Relaxed surfaces of ZnMnSiO4 (R-3)

Miller indices refer to the conventional cell with roughly a = 14.2 Å, c = 9.4 Å. A slab's termination, or an adsorbate's site, needn't be the most stable one. Unless it was free, the lattice is the bulk crystal's, which may come from another functional.

A (11-20) slab (12 Mn, 48 O, 12 Si and 12 Zn atoms), relaxed in r2SCAN+U:
84
Lattice="8.7292 0 0 3.4483 8.8551 0 0 0 27.0858" pbc="T T F"
O 7.126 3.751 7.462
O 2.561 1.642 7.625
O 3.937 4.625 7.696
O 8.76 7.298 7.722
Zn 5.365 3.335 7.765
O 5.018 7.137 7.789
Mn 1.119 0.253 7.948
O 5.143 1.439 8.162
O 8.25 1.39 8.304
Zn 2.454 3.515 8.252
Mn 6.987 7.045 8.431
Mn 10.018 8.752 8.383
Si 4.058 6.046 8.536
Si 8.035 3.014 8.563
O 9.419 3.922 8.653
Zn 9.551 5.874 8.678
Si 3.663 1.34 8.82
O 2.606 6.667 8.804
O 6.566 8.819 9.51
O 3.52 2.627 9.811
O 4.906 5.659 9.906
O 7.317 3.145 10.035
O 8.426 6.26 10.387
O 9.546 8.707 10.427
Mn 6.64 1.638 11.209
Zn 7.747 4.614 11.212
Si 8.927 7.516 11.339
Si 4.749 5.754 11.546
Mn 5.926 8.761 11.51
Zn 3.611 2.913 11.73
O 4.536 7.321 11.928
O 3.495 4.84 12.069
O 6.138 5.181 12.168
O 7.668 8.03 12.239
O 2.109 1.774 12.258
O 8.253 1.299 12.429
O 9.129 3.853 12.432
O 10.095 7.022 12.365
O 5.208 2.168 12.557
Si 9.435 2.306 12.91
Zn 10.46 5.212 12.908
Mn 11.685 8.174 12.916
Si 5.386 2.124 14.179
Mn 6.584 5.112 14.172
Zn 7.81 8.074 14.18
O 0.883 2.262 14.531
O 5.692 0.577 14.656
O 6.568 3.132 14.66
O 8.174 6.264 14.725
O 3.983 2.657 14.831
O 10.601 5.255 14.849
O 3.403 8.105 14.92
O 6.046 8.445 15.019
O 5.004 5.965 15.159
Zn 2.481 1.518 15.358
Si 4.791 7.531 15.542
Mn 3.614 4.525 15.578
Si 9.343 5.769 15.749
Mn 8.181 2.793 15.879
Zn 10.523 8.672 15.876
O 8.724 4.579 16.662
O 9.844 7.026 16.702
O 7.503 1.287 17.054
O 4.634 7.626 17.182
O 2.571 1.804 17.277
O 2.974 4.467 17.578
Si 2.428 3.092 18.268
O 6.934 6.617 18.284
O 5.402 0.508 18.435
Zn 8.718 7.411 18.41
Si 6.785 1.417 18.526
Si 5.482 7.239 18.551
Mn 8.251 4.535 18.705
Mn 2.553 6.242 18.655
Zn 3.637 0.916 18.835
O 6.57 3.041 18.785
O 9.677 2.992 18.926
Mn 4.972 4.177 19.14
Zn 0.726 1.095 19.321
O 4.522 6.149 19.299
O 9.51 5.989 19.366
O 5.604 8.66 19.391
O 3.529 2.788 19.464
O 7.695 0.68 19.626

A (11-20) slab (12 Mn, 48 O, 12 Si and 12 Zn atoms), relaxed in r2SCAN+U:
84
Lattice="8.7292 0 0 3.4483 8.8551 0 0 0 28.3724" pbc="T T F"
O 7.309 1.172 7.133
O 2.055 2.053 7.342
Zn 9.119 1.422 7.352
O 3.207 4.469 7.567
Si 2.521 3.236 8.325
Mn 3.823 6.069 8.378
Si 7.015 1.328 8.725
O 6.744 2.901 9.125
O 5.764 0.422 9.32
O 8.455 0.86 9.335
O 10.005 3.752 9.304
O 3.581 2.672 9.479
Mn 8.111 4.304 9.488
O 7.881 6.356 9.498
O 5.352 5.794 9.639
Zn 9.454 7.413 9.572
O 11.222 6.677 9.739
O 6.032 8.359 9.922
Zn 3.921 0.868 10.016
Mn 5.166 3.78 10.016
Si 6.465 6.837 10.222
Mn 0.622 0.571 11.063
Zn 1.709 3.582 11.209
Si 2.644 6.535 11.369
O 8.479 4.115 11.761
O 2.943 4.991 11.825
O 6.694 6.61 11.829
O 9.854 7.045 11.8
O 5.873 3.631 11.944
O 4.358 0.898 11.989
O 1.935 1.872 12.022
O 3.727 7.567 11.966
O 7.622 1.563 12.085
Mn 6.192 0.177 12.453
Si 7.337 3.111 12.454
Zn 8.383 5.975 12.528
Si 3.161 1.375 12.984
Zn 4.38 4.221 13.033
Mn 5.32 7.26 13.202
O 2.627 0.149 13.912
O 3.67 2.629 13.926
O 7.374 3.253 14.084
O 4.808 5.598 14.299
O 8.511 6.223 14.457
O 9.554 8.703 14.471
Mn 6.861 1.592 15.182
Zn 7.802 4.631 15.352
Si 9.02 7.477 15.399
Zn 3.798 2.878 15.855
Si 4.845 5.741 15.93
Mn 5.989 8.676 15.93
O 4.559 7.29 16.296
O 8.454 1.285 16.418
O 6.309 5.222 16.44
O 10.247 6.98 16.36
O 7.823 7.955 16.393
O 2.327 1.808 16.583
O 5.488 2.243 16.553
O 9.239 3.861 16.559
O 3.703 4.738 16.623
Si 9.538 2.317 17.016
Zn 10.472 5.271 17.176
Mn 11.558 8.282 17.321
Si 5.716 2.015 18.161
Mn 7.016 5.071 18.368
Zn 8.259 7.984 18.366
O 6.149 0.492 18.459
O 0.96 2.175 18.645
O 6.829 3.057 18.745
Zn 2.727 1.438 18.813
O 4.3 2.495 18.885
Mn 4.069 4.547 18.897
O 8.602 6.18 18.901
O 3.726 7.99 19.047
O 2.176 5.098 19.08
O 6.416 8.428 19.062
O 5.437 5.95 19.258
Si 5.166 7.522 19.658
Mn 8.358 2.782 20.006
Si 9.66 5.616 20.057
O 8.97 4.385 20.815
O 10.126 6.8 21.039
Zn 3.062 7.43 21.032
O 4.872 7.679 21.25

A (21-31) slab (18 Mn, 72 O, 18 Si and 18 Zn atoms), relaxed in r2SCAN+U:
126
Lattice="8.7292 0 0 0.8079 15.0351 0 0 0 26.5231" pbc="T T F"
O 3.17 8.331 7.341
O 1.388 1.372 7.565
Mn 1.257 14.438 7.745
O 8.951 12.749 7.774
Mn 3.311 1.673 7.852
O 5.815 8.463 7.875
O 4.485 3.191 7.973
Mn 2.121 6.899 8.016
O 8.318 3.288 8.132
O 3.033 13.353 8.299
Si 4.323 8.75 8.368
Zn 7.466 9.11 8.356
O 8.992 7.851 8.457
Zn 2.621 11.491 8.519
Si 0.418 2.054 8.724
O 4.113 10.355 8.744
Zn 7.394 4.627 8.906
O 2.969 5.23 8.863
O 7.259 10.919 9.044
O 8.309 0.723 9.14
Si 4.344 4.332 9.076
Si 8.514 11.995 9.123
O 5.68 5.316 9.152
O 3.529 0.352 9.393
O 1.089 11.056 9.547
Si 3.705 13.916 9.681
O 4.103 7.894 9.807
O 8.724 5.715 9.948
Zn 5.473 11.13 9.884
O 1.302 2.643 10.032
Si 8.744 7.35 9.999
Zn 1.614 4.56 10.145
O 4.912 12.958 10.213
Zn 5.669 6.877 10.338
O 8.142 13.062 10.305
O 7.284 7.942 10.443
O 4.283 3.629 10.571
O 2.526 13.931 10.82
Mn 9.32 14.637 10.801
Mn 4.032 1.632 10.886
O 1.109 8.052 10.976
Mn 6.471 13.779 11.223
Mn 1.426 10.086 11.303
Mn 2.989 7.352 11.425
O 5.652 0.717 11.713
O 2.304 5.453 11.728
O 5.38 10.259 11.667
Zn 1.096 2.205 12.008
Mn 7.141 9.313 11.966
O 8.217 1.18 12.068
Zn 4.968 4.258 12.283
O 5.575 6.155 12.273
O 8.527 10.738 12.325
O 2.938 11.077 12.28
O 2.735 1.243 12.398
Zn 2.595 12.95 12.514
Si 6.735 1.394 12.714
Si 4.2 10.172 12.79
O 6.405 2.995 12.908
O 3.608 8.652 12.9
O 6.829 12.757 12.946
O 0.877 3.754 13.246
Si 2.11 4.851 13.23
Si 8.235 12.012 13.296
O 0.739 13.109 13.281
O 3.516 4.106 13.58
O 6.736 8.212 13.626
O 3.94 13.868 13.617
Si 6.144 6.691 13.736
Si 2.802 0.434 13.811
Zn 7.749 3.914 14.011
O 6.803 0.585 14.128
O 7.407 5.787 14.245
O 1.817 6.125 14.201
Zn 5.377 12.605 14.243
O 4.769 10.708 14.252
O 1.32 0.648 14.457
Zn 9.249 14.658 14.518
Mn 3.204 7.55 14.56
O 3.885 1.11 14.813
O 8.041 11.409 14.797
O 4.964 6.604 14.858
Mn 7.356 9.511 15.102
Mn 8.919 6.776 15.223
Mn 3.874 3.084 15.303
Mn 5.505 0.196 15.639
O 0.506 8.811 15.55
Mn 1.025 2.228 15.723
O 7.819 2.933 15.705
O 6.062 13.234 15.954
O 3.061 8.921 16.083
O 2.203 3.802 16.22
Zn 4.676 9.986 16.187
O 5.433 3.905 16.313
Zn 8.731 12.303 16.38
Si 1.601 9.513 16.528
O 9.042 14.22 16.493
Zn 4.871 5.733 16.642
O 1.62 11.148 16.578
O 6.242 8.969 16.719
Si 6.64 2.947 16.845
O 0.527 5.807 16.979
O 6.009 1.476 17.132
O 1.227 1.106 17.384
Si 1.831 4.868 17.403
O 4.665 11.548 17.374
Si 6.002 12.531 17.45
O 3.086 5.944 17.482
Zn 2.951 12.237 17.619
O 7.376 11.633 17.662
O 6.232 6.508 17.782
Si 1.198 14.81 17.801
Zn 7.724 5.372 18.007
O 1.354 9.012 18.07
O 7.312 3.51 18.227
Zn 2.88 7.753 18.17
Si 6.022 8.113 18.158
O 2.028 13.577 18.392
Mn 8.224 9.964 18.51
O 5.861 13.673 18.553
Mn 6.227 0.155 18.673
O 4.53 8.4 18.653
Mn 0.359 2.425 18.78
O 1.395 4.114 18.752
O 8.149 0.456 18.96
O 7.176 8.532 19.185

A (3-1-21) slab (18 Mn, 72 O, 18 Si and 18 Zn atoms), relaxed in r2SCAN+U:
126
Lattice="8.7292 0 0 -0.8079 15.0351 0 0 0 26.5422" pbc="T T F"
O 7.931 4.219 7.225
Mn 2.052 1.972 7.278
O 2.942 0.278 7.351
O 5.345 9.23 7.399
O 2.626 9.857 7.53
Zn 7.525 5.846 7.938
Mn 1.524 8.392 8.083
O 6.685 2.055 8.239
Si 3.966 9.288 8.227
O 3.184 3.312 8.26
O 0.494 2.154 8.435
Zn 4.961 2.653 8.412
Si 7.925 3.128 8.422
O -0.162 7.492 8.435
Zn 6.4 10.282 8.485
O 3.739 13.519 8.641
Si 2.66 14.729 8.747
O 3.418 7.827 8.793
Mn 5.414 14.973 8.762
O 7.059 11.927 8.888
O 6.381 6.675 9.231
O 4.486 0.891 9.385
O 4.36 10.2 9.587
O 7.064 14.428 9.656
Si 3.203 3.856 9.836
O 7.877 3.983 9.838
Si 7.582 7.659 9.774
O 1.456 14.457 9.811
Mn 0.665 0.7 9.885
O 4.823 4.189 9.92
Mn 4.392 6.453 9.868
Zn 3.814 12.021 9.886
O 2.426 5.233 10.036
O 7.138 9.192 10.085
Si 6.881 12.877 10.156
Mn 0.567 5.231 10.828
O 5.399 12.774 10.844
O 2.864 2.674 10.915
O -0.345 7.025 11.034
Zn 6.372 3.955 11.08
Zn 4.398 1.465 11.283
O 2.425 11.769 11.345
O 8.002 12.498 11.31
Zn 1.145 13.218 11.283
Mn 4.899 9.303 11.378
Zn 7.75 10.529 11.492
O 0.079 1.535 11.625
O 5.119 7.249 11.648
O 6.195 2.09 11.73
O 0.687 9.794 12.078
Zn 1.544 2.533 12.41
O 3.285 15.022 12.424
Si 7.455 1.396 12.526
Si 2.047 10.621 12.473
O 3.237 9.525 12.591
Mn 4.776 13.617 12.603
O 0.971 4.354 12.651
O 6.285 5.034 12.692
O 6.199 10.265 12.654
Mn 0.116 7.967 12.853
O 6.356 14.887 12.921
Si 5.796 6.587 12.963
O 0.904 14.184 12.957
Si 2.937 0.004 13.586
O 1.569 6.738 13.628
O 7.022 7.441 13.591
Mn 7.809 13.657 13.693
O 2.447 1.557 13.856
O 7.762 2.236 13.897
Mn 3.149 8.008 13.943
O 1.726 11.361 13.895
Si 1.278 5.194 14.022
O 4.688 12.102 13.956
Zn 7.188 4.057 14.136
O 4.641 6.604 14.125
Si 5.877 11.005 14.076
O 7.238 11.832 14.472
O 2.537 4.5 14.82
O -0.076 5.054 14.923
O 2.804 14.377 14.902
Zn 0.174 11.097 15.057
O -0.079 9.129 15.242
O 5.499 9.857 15.204
Mn 3.027 12.323 15.169
Zn 4.335 5.125 15.264
Zn 6.779 8.408 15.265
Zn 2.36 2.635 15.468
O -0.458 14.599 15.513
O 5.868 3.916 15.632
Mn 8.165 1.358 15.719
O 2.525 8.85 15.703
Si 1.044 8.748 16.393
O 6.306 1.357 16.512
O 0.784 12.432 16.467
O 3.909 2.401 16.628
Mn 4.339 0.138 16.681
O 0.856 2.606 16.711
Si 5.53 2.734 16.711
Mn 8.066 5.891 16.66
O 6.468 7.169 16.738
Zn 4.109 9.604 16.661
Si 0.342 13.967 16.775
O 0.86 7.196 16.891
O 3.564 11.426 16.961
O 4.246 5.7 17.163
O 1.543 14.95 17.318
O 0.871 9.696 17.663
Mn 2.509 6.652 17.786
Si 5.264 6.897 17.801
O 4.506 13.799 17.757
O 4.184 8.106 17.907
Si 0.807 3.462 18.126
Zn 3.771 3.937 18.134
O 8.239 4.438 18.112
Zn 1.525 11.343 18.064
O -0.644 14.137 18.113
O 5.548 3.278 18.287
O 2.048 4.535 18.309
Si 3.959 12.337 18.322
Mn 6.401 13.234 18.465
Zn 1.206 0.747 18.609
O 5.3 11.768 19.018
O 5.789 6.313 19.198
O 2.581 12.394 19.151
O 0.8 2.373 19.324
Mn 6.68 4.619 19.268

A (10-11) slab (12 Mn, 48 O, 12 Si and 12 Zn atoms), relaxed in r2SCAN+U with the first 42 atoms held:
84
Lattice="8.7292 0 0 -2.6404 8.3203 0 0 0 30.1327" pbc="T T F"
Zn 7.807 0.757 11.571
Si 2.124 7.755 11.834
O 3.369 0.272 11.953
Mn 1.343 4.627 12.08
O -1.468 6.306 12.064
O 6.015 0.369 12.354
O 2.968 3.434 12.428
O 5.543 3.82 12.783
O 1.964 6.436 12.785
O 0.442 1.065 12.949
Zn -0.824 7.941 12.938
O -0.055 3.683 13.21
Zn 7.09 4.81 13.369
Si 4.133 3.54 13.56
Si 0.123 2.276 14.016
Zn 5.896 1.006 14.206
O 4.311 2.133 14.365
O 3.814 4.751 14.627
Zn 2.44 6.195 14.637
O 7.442 1.996 14.792
O -0.349 7.7 14.79
O 1.288 2.383 15.147
O 6.97 5.447 15.222
Mn 2.913 1.189 15.495
O 3.083 7.83 15.511
O 0.887 5.544 15.622
Si -0.508 6.381 15.741
Zn 5.178 5.059 16.004
Mn 1.364 3.824 16.59
Mn 7.113 2.543 16.728
O 5.329 3.444 17.088
O 4.805 6.562 17.15
Si 3.596 7.658 17.066
O -0.759 6.905 17.261
O 3.534 1.465 17.42
O 6.811 0.743 17.652
O -0.265 3.623 17.811
O 2.9 3.966 17.923
Si 4.109 2.87 18.007
O 2.376 7.084 17.984
Mn 0.592 7.985 18.345
Mn 6.341 6.704 18.482
O 5.127 2.093 7.226
Zn 6.912 2.266 7.539
O -0.238 2.98 8.006
O 1.024 8.23 8.214
O 6.355 0.192 8.362
Si 4.912 0.973 8.394
Zn 1.934 0.233 8.958
Mn 1.036 6.227 9.161
Mn 4.197 6.896 9.39
O -0.895 6.711 9.451
Si 0.225 2.936 9.554
O 1.448 1.838 9.739
O 4.695 1.828 9.813
O 0.881 4.369 10.036
O 5.633 5.253 10.06
O 2.426 7.066 10.391
O 5.747 7.759 10.4
O 7.714 2.492 10.534
Si 6.655 6.418 10.545
Mn 5.825 3.303 10.726
Mn 3.066 2.052 10.985
Zn 2.51 5.455 19.093
Si -0.544 4.083 19.357
O 6.855 5.053 19.438
Mn 7.674 1.007 19.611
O 4.624 2.69 19.578
O -1.94 8.315 19.616
O 0.737 5.006 19.844
Zn 5.301 4.392 20.222
O 3.156 0.181 20.349
O 7.786 2.842 20.278
O 3.929 5.69 20.445
Zn 4.834 1.008 20.508
O 3.697 8.316 20.898
Si 1.644 0.016 20.96
Zn 0.602 6.046 21.466
Si 3.625 6.814 21.66
O -1.065 6.864 21.716
O 1.082 0.993 22.098
O 2.158 6.586 22.235
O 4.756 6.713 22.783
Mn -2.483 7.838 22.999
